Relaxed structures from a DFT study of the Ta-terminated rock-salt TaN(111) / L12 Al3Sc(111) junction

They can include metastable forms and reference structures, such as a clean host or a free molecule. Learned potentials proposed many of the starting structures, and made any amorphous part.

The stack (60 Al, 52 N, 20 Sc and 52 Ta atoms), relaxed in r2SCAN under constraints:
184
Lattice="11.384 0 0 -5.692 9.8588 0 0 0 34" pbc="T T F"
N 1.751 0.506 6.5
N 10.07 1.264 6.5
N 7.006 2.022 6.5
N 3.941 2.781 6.5
N 0.876 3.539 6.5
N -2.189 4.297 6.5
N 6.13 5.056 6.5
N 3.065 5.814 6.5
N 0 6.573 6.5
N -3.065 7.331 6.5
N 5.254 8.089 6.5
N 2.189 8.848 6.5
N -0.876 9.606 6.5
Ta 6.568 0.253 7.742
Ta 3.503 1.011 7.742
Ta 0.438 1.77 7.742
Ta 8.757 2.528 7.742
Ta 5.692 3.286 7.742
Ta 2.627 4.045 7.742
Ta -0.438 4.803 7.742
Ta 7.881 5.561 7.742
Ta 4.816 6.32 7.742
Ta 1.751 7.078 7.742
Ta -1.314 7.836 7.742
Ta -4.378 8.595 7.742
Ta 3.941 9.353 7.742
N 0 0 8.984
N 8.319 0.758 8.984
N 5.254 1.517 8.984
N 2.189 2.275 8.984
N -0.876 3.033 8.984
N 7.443 3.792 8.984
N 4.378 4.55 8.984
N 1.314 5.309 8.984
N -1.751 6.067 8.984
N 6.568 6.825 8.984
N 3.503 7.584 8.984
N 0.438 8.342 8.984
N -2.627 9.1 8.984
Ta 3.039 5.649 10.249
Ta 1.757 0.485 10.27
Ta 9.901 1.399 10.289
Ta 7.155 2.039 10.276
Ta 3.835 2.891 10.32
Ta 0.964 3.517 10.278
Ta -2.215 4.148 10.288
Ta 6.075 5.074 10.329
Ta -3.172 7.466 10.298
Ta 5.401 8.069 10.316
Ta -0.913 9.473 10.277
Ta -0.036 6.766 10.367
Ta 2.137 8.903 10.355
N 5.647 3.117 11.467
N -0.408 4.87 11.454
N 7.981 5.576 11.501
N 4.619 6.43 11.528
N 1.842 7.008 11.513
N 4.051 9.37 11.477
N 6.449 0.356 11.587
N 3.549 0.979 11.558
N 0.313 1.744 11.553
N 2.567 4.197 11.702
N -1.52 7.876 11.688
N -4.306 8.739 11.702
N 8.683 2.544 11.76
Ta 2.14 2.324 12.595
Ta 6.498 6.801 12.586
Ta 4.513 4.601 12.73
Ta 0.407 8.3 12.655
Ta 8.303 0.62 12.806
Ta -0.893 3.189 12.81
Ta 7.218 3.881 12.777
Ta 1.198 5.445 12.93
Ta -1.687 6.026 12.858
Ta 3.404 7.75 12.875
Ta 5.671 9.84 12.915
Ta 5.148 1.534 12.967
Ta -2.63 9.226 13.063
N 3.131 5.853 13.948
N 1.701 0.743 14.034
N 10.073 1.334 13.96
N 7.011 1.985 13.961
N 3.854 2.938 13.967
N 0.935 3.552 13.986
N -2.403 4.334 13.983
N 6.078 5.298 14.049
N -3.17 7.326 13.969
N 5.242 7.975 13.971
N 1.919 8.823 14.104
N -0.159 6.826 14.171
N -0.759 9.582 14.157
Ta 5.772 3.427 15.137
Ta -0.563 4.825 15.14
Ta 3.826 9.328 15.148
Ta 3.509 1.184 15.205
Ta 8.783 2.557 15.177
Ta 2.623 4.098 15.241
Ta 1.675 6.957 15.209
Ta -4.55 8.781 15.205
Ta 0.359 1.89 15.264
Ta 7.808 5.692 15.28
Ta 6.616 0.352 15.386
Ta 4.768 6.387 15.41
Ta -1.547 7.941 15.377
Al 8.871 0.74 17.482
Al 1.873 2.801 17.538
Al 7.464 3.084 17.481
Al 0.622 5.543 17.516
Al -2.109 5.572 17.542
Al 0.462 0.43 17.567
Al 6.125 5.406 17.592
Al 3.29 5.556 17.601
Al 4.775 8.011 17.585
Sc 4.609 2.961 17.735
Al 3.375 0.339 17.763
Sc -0.934 3.044 17.751
Sc -3.742 7.791 17.783
Sc 1.934 8.113 17.805
Al 6.072 0.574 18
Al -0.859 7.974 17.972
Sc 1.888 4.639 20.03
Sc 7.592 4.665 20.022
Sc 4.711 9.605 20.016
Al 0.463 2.181 20.094
Al 3.28 2.174 20.1
Al 6.133 2.224 20.138
Al 8.976 2.201 20.073
Al 4.723 4.646 20.05
Al -0.945 4.671 20.091
Al 0.496 7.121 20.142
Al 3.308 7.139 20.073
Al 6.157 7.114 20.075
Al -3.815 9.582 20.074
Al -2.363 7.107 20.152
Sc -0.964 9.589 20.248
Al 1.886 9.619 20.171
Sc 4.733 6.299 22.442
Sc 1.888 1.365 22.458
Al 4.735 1.397 22.519
Sc 7.584 1.384 22.484
Al 10.428 1.38 22.467
Al 0.466 3.828 22.473
Al 3.312 3.835 22.465
Al 6.164 3.848 22.484
Al 9.011 3.836 22.466
Sc -0.95 6.294 22.477
Al 1.898 6.288 22.484
Al 7.577 6.292 22.478
Al -2.397 8.753 22.52
Al 0.488 8.756 22.52
Al 3.325 8.77 22.483
Al 6.151 8.764 22.471
Al 0.465 0.55 24.87
Al 3.311 0.55 24.87
Al 6.157 0.55 24.87
Al 9.003 0.55 24.87
Sc -0.958 3.015 24.87
Al 1.888 3.015 24.87
Sc 4.734 3.015 24.87
Al 7.58 3.015 24.87
Al -2.381 5.479 24.87
Al 0.465 5.479 24.87
Al 3.311 5.479 24.87
Al 6.157 5.479 24.87
Sc -3.804 7.944 24.87
Al -0.958 7.944 24.87
Sc 1.888 7.944 24.87
Al 4.734 7.944 24.87
Al 0.465 2.193 27.243
Al 3.311 2.193 27.243
Al 6.157 2.193 27.243
Al 9.003 2.193 27.243
Al -0.958 4.658 27.243
Sc 1.888 4.658 27.243
Al 4.734 4.658 27.243
Sc 7.58 4.658 27.243
Al -2.381 7.123 27.243
Al 0.465 7.123 27.243
Al 3.311 7.123 27.243
Al 6.157 7.123 27.243
Al -3.804 9.587 27.243
Sc -0.958 9.587 27.243
Al 1.888 9.587 27.243
Sc 4.734 9.587 27.243

The stack (60 Al, 52 N, 20 Sc and 52 Ta atoms), relaxed in r2SCAN under constraints:
184
Lattice="11.384 0 0 -5.692 9.8588 0 0 0 34" pbc="T T F"
N 1.751 0.506 6.5
N 10.07 1.264 6.5
N 7.006 2.022 6.5
N 3.941 2.781 6.5
N 0.876 3.539 6.5
N -2.189 4.297 6.5
N 6.13 5.056 6.5
N 3.065 5.814 6.5
N 0 6.573 6.5
N -3.065 7.331 6.5
N 5.254 8.089 6.5
N 2.189 8.848 6.5
N -0.876 9.606 6.5
Ta 6.568 0.253 7.742
Ta 3.503 1.011 7.742
Ta 0.438 1.77 7.742
Ta 8.757 2.528 7.742
Ta 5.692 3.286 7.742
Ta 2.627 4.045 7.742
Ta -0.438 4.803 7.742
Ta 7.881 5.561 7.742
Ta 4.816 6.32 7.742
Ta 1.751 7.078 7.742
Ta -1.314 7.836 7.742
Ta -4.378 8.595 7.742
Ta 3.941 9.353 7.742
N 0 0 8.984
N 8.319 0.758 8.984
N 5.254 1.517 8.984
N 2.189 2.275 8.984
N -0.876 3.033 8.984
N 7.443 3.792 8.984
N 4.378 4.55 8.984
N 1.314 5.309 8.984
N -1.751 6.067 8.984
N 6.568 6.825 8.984
N 3.503 7.584 8.984
N 0.438 8.342 8.984
N -2.627 9.1 8.984
Ta 1.901 0.523 10.277
Ta 9.962 1.371 10.322
Ta 7.103 2.006 10.267
Ta 3.909 2.631 10.284
Ta 0.829 3.558 10.331
Ta -2.22 4.13 10.25
Ta 2.95 5.951 10.298
Ta 0.15 6.556 10.316
Ta -3.125 7.385 10.347
Ta 5.232 7.952 10.279
Ta 2.192 8.842 10.281
Ta -1.044 9.743 10.286
Ta 6.098 5.241 10.364
N 0.39 1.6 11.461
N 5.717 3.34 11.461
N 2.734 4.067 11.5
N -0.632 4.913 11.524
N 7.977 5.496 11.514
N -1.216 7.854 11.475
N 4.008 9.314 11.538
N 6.437 0.258 11.563
N -4.484 8.694 11.596
N 8.686 2.67 11.708
N 4.611 6.354 11.682
N 1.825 7.221 11.702
N 3.438 1.029 11.76
Ta 8.29 0.779 12.598
Ta 1.244 5.286 12.589
Ta -0.748 3.081 12.724
Ta 6.534 6.775 12.66
Ta 5.226 1.688 12.845
Ta 1.964 2.373 12.762
Ta -2.636 8.971 12.82
Ta 7.33 3.933 12.927
Ta 4.442 4.515 12.863
Ta -1.844 6.235 12.879
Ta 0.412 8.33 12.899
Ta 11.275 0.017 12.961
Ta 3.508 7.722 13.047
N -2.12 4.336 13.949
N 1.753 0.479 13.96
N 9.988 1.426 13.97
N 7.071 2.035 13.979
N 3.712 2.825 13.99
N 0.821 3.777 14.044
N 2.962 5.82 13.967
N -0.008 6.463 13.971
N 2.13 9.077 14.038
N -0.866 9.682 13.967
N -3.331 7.302 14.103
N 5.968 5.311 14.181
N 5.377 8.067 14.155
Ta 0.516 1.913 15.139
Ta 5.561 3.316 15.141
Ta -1.423 7.817 15.149
Ta 3.528 1.042 15.181
Ta 8.748 2.581 15.243
Ta 7.805 5.44 15.207
Ta 1.583 7.265 15.204
Ta 3.946 9.529 15.198
Ta 6.491 0.378 15.265
Ta 2.554 4.181 15.275
Ta -0.484 4.87 15.408
Ta 4.579 6.439 15.379
Ta -4.321 8.697 15.38
Al 8.003 1.272 17.538
Al 2.207 1.554 17.485
Al 4.013 4.042 17.542
Al 6.751 4.017 17.516
Al -2.078 9.074 17.486
Al 0.874 3.876 17.586
Al -1.96 4.032 17.602
Al -0.482 6.486 17.586
Al 0.895 8.763 17.562
Sc -0.645 1.433 17.735
Al 3.812 8.664 17.748
Sc 5.197 1.518 17.752
Sc 2.382 6.263 17.784
Sc -3.323 6.587 17.804
Al 5.267 6.439 17.974
Al -4.876 8.904 17.995
Al -0.533 3.12 20.049
Sc 2.335 3.138 20.024
Sc 8.017 3.112 20.029
Sc -0.543 8.079 20.015
Al 9.408 0.647 20.099
Al 0.877 0.696 20.136
Al 3.722 0.675 20.073
Al 6.592 0.655 20.093
Al 5.183 3.145 20.09
Al -1.948 5.613 20.073
Al 0.901 5.587 20.076
Al 6.626 5.596 20.144
Al 2.314 8.056 20.071
Al 3.765 5.58 20.151
Al -3.37 8.093 20.169
Sc 5.164 8.063 20.245
Sc -0.522 4.772 22.442
Al 0.908 2.32 22.484
Al 3.755 2.309 22.466
Al 6.595 2.301 22.473
Al 9.441 2.308 22.464
Al 2.321 4.765 22.479
Sc 5.178 4.767 22.477
Al 8.027 4.76 22.485
Al -1.931 7.243 22.483
Al 0.896 7.237 22.471
Al 3.732 7.226 22.519
Al 6.616 7.23 22.519
Sc -3.363 9.715 22.483
Al -0.519 9.712 22.467
Sc 2.325 9.696 22.457
Al 5.172 9.728 22.518
Sc -0.521 1.487 24.87
Al 2.325 1.487 24.87
Sc 5.171 1.487 24.87
Al 8.017 1.487 24.87
Al -1.944 3.952 24.87
Al 0.902 3.952 24.87
Al 3.748 3.952 24.87
Al 6.594 3.952 24.87
Sc -3.367 6.417 24.87
Al -0.521 6.417 24.87
Sc 2.325 6.417 24.87
Al 5.171 6.417 24.87
Al -4.79 8.882 24.87
Al -1.944 8.882 24.87
Al 0.902 8.882 24.87
Al 3.748 8.882 24.87
Al 0.902 0.666 27.243
Al 3.748 0.666 27.243
Al 6.594 0.666 27.243
Al 9.44 0.666 27.243
Al -0.521 3.131 27.243
Sc 2.325 3.131 27.243
Al 5.171 3.131 27.243
Sc 8.017 3.131 27.243
Al -1.944 5.595 27.243
Al 0.902 5.595 27.243
Al 3.748 5.595 27.243
Al 6.594 5.595 27.243
Al -3.367 8.06 27.243
Sc -0.521 8.06 27.243
Al 2.325 8.06 27.243
Sc 5.171 8.06 27.243

The stack (60 Al, 52 N, 20 Sc and 52 Ta atoms), relaxed in r2SCAN under constraints:
184
Lattice="11.384 0 0 -5.692 9.8588 0 0 0 34" pbc="T T F"
N 1.751 0.506 6.5
N 10.07 1.264 6.5
N 7.006 2.022 6.5
N 3.941 2.781 6.5
N 0.876 3.539 6.5
N -2.189 4.297 6.5
N 6.13 5.056 6.5
N 3.065 5.814 6.5
N 0 6.573 6.5
N -3.065 7.331 6.5
N 5.254 8.089 6.5
N 2.189 8.848 6.5
N -0.876 9.606 6.5
Ta 6.568 0.253 7.742
Ta 3.503 1.011 7.742
Ta 0.438 1.77 7.742
Ta 8.757 2.528 7.742
Ta 5.692 3.286 7.742
Ta 2.627 4.045 7.742
Ta -0.438 4.803 7.742
Ta 7.881 5.561 7.742
Ta 4.816 6.32 7.742
Ta 1.751 7.078 7.742
Ta -1.314 7.836 7.742
Ta -4.378 8.595 7.742
Ta 3.941 9.353 7.742
N 0 0 8.984
N 8.319 0.758 8.984
N 5.254 1.517 8.984
N 2.189 2.275 8.984
N -0.876 3.033 8.984
N 7.443 3.792 8.984
N 4.378 4.55 8.984
N 1.314 5.309 8.984
N -1.751 6.067 8.984
N 6.568 6.825 8.984
N 3.503 7.584 8.984
N 0.438 8.342 8.984
N -2.627 9.1 8.984
Ta 1.875 0.543 10.28
Ta 10.016 1.083 10.283
Ta 7.009 2.095 10.333
Ta 3.867 2.64 10.262
Ta 0.943 3.611 10.292
Ta -2.327 4.413 10.297
Ta 6.261 5.006 10.271
Ta 2.993 5.839 10.341
Ta 0.041 6.474 10.328
Ta 5.097 8.227 10.305
Ta 2.357 8.894 10.285
Ta -1.01 9.74 10.302
Ta -3.033 7.298 10.351
N -1.112 7.908 11.43
N 6.528 0.164 11.46
N 0.425 1.773 11.541
N 8.895 2.533 11.527
N 4.899 6.345 11.467
N 5.546 3.39 11.566
N 2.69 3.944 11.617
N -0.557 4.664 11.566
N 1.725 7.267 11.573
N -4.51 8.615 11.559
N 3.499 1.073 11.747
N 7.744 5.597 11.691
N 3.913 9.386 11.788
Ta 1.279 5.366 12.546
Ta -1.79 6.185 12.634
Ta -2.632 8.96 12.626
Ta 7.427 3.676 12.719
Ta 8.128 0.853 12.819
Ta 5.408 1.584 12.795
Ta 3.53 7.459 12.832
Ta 4.293 4.746 12.855
Ta -0.002 0.15 12.965
Ta 2.112 2.236 12.96
Ta -0.873 2.975 12.963
Ta 6.494 6.878 12.955
Ta 0.41 8.409 12.952
N -2.237 4.431 13.932
N -0.088 6.528 13.926
N 1.869 0.312 14.026
N 3.999 2.82 13.996
N 0.826 3.702 13.983
N 6.167 5.01 14.009
N -3.054 7.295 14.008
N 2.219 8.873 14.031
N -0.977 9.655 13.954
N 9.907 1.162 14.119
N 2.76 5.855 14.068
N 5.156 8.197 14.081
N 7.074 2.254 14.193
Ta 6.501 0.479 15.143
Ta 3.512 1.024 15.234
Ta 0.553 1.745 15.161
Ta 2.561 4.036 15.169
Ta 4.656 6.251 15.178
Ta -1.372 7.879 15.239
Ta 8.961 2.663 15.284
Ta -0.451 4.877 15.284
Ta 7.843 5.592 15.334
Ta 1.536 7.184 15.261
Ta -4.439 8.459 15.271
Ta 5.62 3.405 15.393
Ta 3.825 9.305 15.404
Al 5.282 1.823 17.537
Al 1.17 4.605 17.517
Al 3.999 4.564 17.509
Al -1.777 9.42 17.547
Al -0.561 2.09 17.606
Al -1.898 4.435 17.579
Al -3.147 7.135 17.584
Al 1.175 9.185 17.567
Al -4.792 9.688 17.604
Sc 2.459 2.145 17.744
Al 6.743 4.449 17.683
Al 2.702 6.969 17.66
Sc 8.037 1.88 17.844
Sc -0.337 6.857 17.817
Sc 5.489 7.084 17.806
Al 3.908 9.43 18.064
Al 2.511 0.404 20.043
Sc 5.364 0.375 20.044
Sc 2.519 5.315 20.048
Sc 8.204 5.342 20.041
Al 6.772 2.841 20.128
Al 1.068 2.9 20.078
Al 3.949 2.859 20.054
Al 9.61 2.87 20.093
Al -0.336 5.312 20.141
Al 5.374 5.337 20.072
Al -1.764 7.798 20.097
Al 1.113 7.778 20.114
Al 6.81 7.823 20.14
Al 8.197 0.378 20.198
Sc 11.07 0.436 20.177
Al 3.97 7.777 20.171
Al 1.108 1.235 22.5
Al 3.933 1.226 22.471
Al 6.765 1.216 22.509
Al 9.618 1.224 22.513
Sc -0.334 3.678 22.469
Al 2.515 3.679 22.472
Sc 5.357 3.688 22.454
Al 8.199 3.688 22.48
Al 1.086 6.145 22.489
Al 3.93 6.14 22.496
Al -1.755 6.15 22.481
Al 6.784 6.154 22.469
Sc -3.172 8.631 22.463
Al -0.334 8.608 22.482
Sc 2.512 8.604 22.498
Al 5.364 8.612 22.519
Al -0.331 2.043 24.874
Sc 2.515 2.043 24.874
Al 5.361 2.043 24.874
Sc 8.207 2.043 24.874
Al -1.754 4.508 24.874
Al 1.092 4.508 24.874
Al 3.938 4.508 24.874
Al 6.784 4.508 24.874
Al -3.177 6.973 24.874
Sc -0.331 6.973 24.874
Al 2.515 6.973 24.874
Sc 5.361 6.973 24.874
Al -4.6 9.437 24.874
Al -1.754 9.437 24.874
Al 1.092 9.437 24.874
Al 3.938 9.437 24.874
Al 2.515 0.4 27.247
Sc 5.361 0.4 27.247
Al 8.207 0.4 27.247
Sc 11.053 0.4 27.247
Al 1.092 2.865 27.247
Al 3.938 2.865 27.247
Al 6.784 2.865 27.247
Al 9.63 2.865 27.247
Al -0.331 5.329 27.247
Sc 2.515 5.329 27.247
Al 5.361 5.329 27.247
Sc 8.207 5.329 27.247
Al -1.754 7.794 27.247
Al 1.092 7.794 27.247
Al 3.938 7.794 27.247
Al 6.784 7.794 27.247

One of the parted halves (52 N and 52 Ta atoms), relaxed in r2SCAN with the first 39 atoms held:
104
Lattice="11.384 0 0 -5.692 9.8588 0 0 0 34" pbc="T T F"
N 1.751 0.506 6.5
N 10.07 1.264 6.5
N 7.006 2.022 6.5
N 3.941 2.781 6.5
N 0.876 3.539 6.5
N -2.189 4.297 6.5
N 6.13 5.056 6.5
N 3.065 5.814 6.5
N 0 6.573 6.5
N -3.065 7.331 6.5
N 5.254 8.089 6.5
N 2.189 8.848 6.5
N -0.876 9.606 6.5
Ta 6.568 0.253 7.742
Ta 3.503 1.011 7.742
Ta 0.438 1.77 7.742
Ta 8.757 2.528 7.742
Ta 5.692 3.286 7.742
Ta 2.627 4.045 7.742
Ta -0.438 4.803 7.742
Ta 7.881 5.561 7.742
Ta 4.816 6.32 7.742
Ta 1.751 7.078 7.742
Ta -1.314 7.836 7.742
Ta -4.378 8.595 7.742
Ta 3.941 9.353 7.742
N 0 0 8.984
N 8.319 0.758 8.984
N 5.254 1.517 8.984
N 2.189 2.275 8.984
N -0.876 3.033 8.984
N 7.443 3.792 8.984
N 4.378 4.55 8.984
N 1.314 5.309 8.984
N -1.751 6.067 8.984
N 6.568 6.825 8.984
N 3.503 7.584 8.984
N 0.438 8.342 8.984
N -2.627 9.1 8.984
Ta 1.645 0.634 10.28
Ta 10.237 1.315 10.276
Ta 6.946 1.863 10.28
Ta 3.938 2.778 10.327
Ta 0.809 3.366 10.285
Ta -2.127 4.379 10.303
Ta 6.018 5.2 10.285
Ta 3.231 5.84 10.284
Ta -0.094 6.583 10.301
Ta -3.035 7.239 10.293
Ta 5.213 7.915 10.277
Ta 2.062 8.969 10.278
Ta -0.693 9.634 10.287
N 3.451 0.848 11.475
N 8.772 2.544 11.508
N 5.849 3.313 11.493
N 2.517 4.166 11.493
N 1.741 7.078 11.497
N -4.375 8.572 11.502
N -0.317 4.707 11.592
N 7.743 5.513 11.596
N -1.302 7.981 11.589
N 3.94 9.356 11.588
N 6.583 0.263 11.757
N 0.429 1.764 11.756
N 4.812 6.335 11.757
Ta -1.746 6.068 12.536
Ta 2.364 2.348 12.747
Ta 4.363 4.366 12.741
Ta 5.084 1.614 12.757
Ta 8.356 0.919 12.95
Ta 7.517 3.733 12.947
Ta 1.323 5.408 12.948
Ta 3.354 7.553 12.942
Ta -2.728 9.088 12.945
Ta -5.574 9.755 12.936
Ta -0.927 3.037 12.98
Ta 6.585 6.879 12.982
Ta 0.488 8.296 12.954
N 1.766 0.736 14.038
N 10.185 1.141 14.046
N 6.793 1.948 14.02
N 0.952 3.5 14.002
N -2.159 4.521 14.022
N 6.064 5.023 14.003
N 3.234 5.68 14.021
N -0.213 6.527 14.019
N -2.896 7.209 14.006
N -0.869 9.652 13.993
N 5.089 8.069 14.052
N 2.244 9.014 14.055
N 3.937 2.816 14.215
Ta 8.748 2.559 15.13
Ta 1.731 7.077 15.127
Ta -4.36 8.597 15.13
Ta 6.57 0.22 15.248
Ta 3.489 0.971 15.211
Ta 5.755 3.319 15.238
Ta 2.566 4.103 15.248
Ta -0.43 4.802 15.22
Ta 7.853 5.581 15.235
Ta 4.843 6.355 15.249
Ta -1.311 7.871 15.247
Ta 0.386 1.799 15.261
Ta 3.939 9.363 15.291

One of the parted halves (60 Al and 20 Sc atoms), relaxed in r2SCAN with the first 32 atoms held:
80
Lattice="11.384 0 0 -5.692 9.8588 0 0 0 34" pbc="T T F"
Sc -0.521 1.487 24.87
Al 2.325 1.487 24.87
Sc 5.171 1.487 24.87
Al 8.017 1.487 24.87
Al -1.944 3.952 24.87
Al 0.902 3.952 24.87
Al 3.748 3.952 24.87
Al 6.594 3.952 24.87
Sc -3.367 6.417 24.87
Al -0.521 6.417 24.87
Sc 2.325 6.417 24.87
Al 5.171 6.417 24.87
Al -4.79 8.882 24.87
Al -1.944 8.882 24.87
Al 0.902 8.882 24.87
Al 3.748 8.882 24.87
Al 0.902 0.666 27.243
Al 3.748 0.666 27.243
Al 6.594 0.666 27.243
Al 9.44 0.666 27.243
Al -0.521 3.131 27.243
Sc 2.325 3.131 27.243
Al 5.171 3.131 27.243
Sc 8.017 3.131 27.243
Al -1.944 5.595 27.243
Al 0.902 5.595 27.243
Al 3.748 5.595 27.243
Al 6.594 5.595 27.243
Al -3.367 8.06 27.243
Sc -0.521 8.06 27.243
Al 2.325 8.06 27.243
Sc 5.171 8.06 27.243
Al 2.33 1.465 17.607
Al 8.022 1.465 17.607
Al -1.922 3.962 17.604
Al 0.885 3.965 17.609
Al 3.77 3.962 17.604
Al 6.578 3.966 17.609
Al -0.516 6.395 17.606
Al 5.176 6.395 17.607
Al -4.768 8.891 17.604
Al -1.96 8.895 17.609
Al 0.924 8.891 17.605
Al 3.731 8.895 17.609
Sc -0.518 1.487 17.779
Sc 5.174 1.488 17.779
Sc -3.363 6.418 17.779
Sc 2.328 6.417 17.779
Al 0.923 0.655 20.072
Al 3.731 0.655 20.07
Al 6.615 0.655 20.072
Al 9.422 0.655 20.07
Sc 2.327 3.131 20.141
Sc 8.019 3.131 20.141
Al -0.519 3.154 20.07
Al 5.173 3.154 20.07
Al -1.923 5.585 20.072
Al 0.884 5.585 20.071
Al 3.769 5.585 20.072
Al 6.577 5.585 20.07
Al -3.365 8.084 20.07
Sc -0.52 8.06 20.141
Al 2.327 8.083 20.07
Sc 5.173 8.061 20.141
Al 0.899 2.307 22.489
Al 3.753 2.307 22.489
Al 6.591 2.307 22.489
Al 9.445 2.307 22.489
Sc -0.52 4.774 22.472
Al 2.327 4.778 22.489
Sc 5.172 4.774 22.472
Al 8.019 4.778 22.489
Al -1.947 7.236 22.489
Al 0.907 7.237 22.489
Al 3.745 7.236 22.489
Al 6.599 7.237 22.489
Sc -3.366 9.703 22.472
Al -0.519 9.708 22.489
Sc 2.326 9.703 22.472
Al 5.173 9.708 22.489
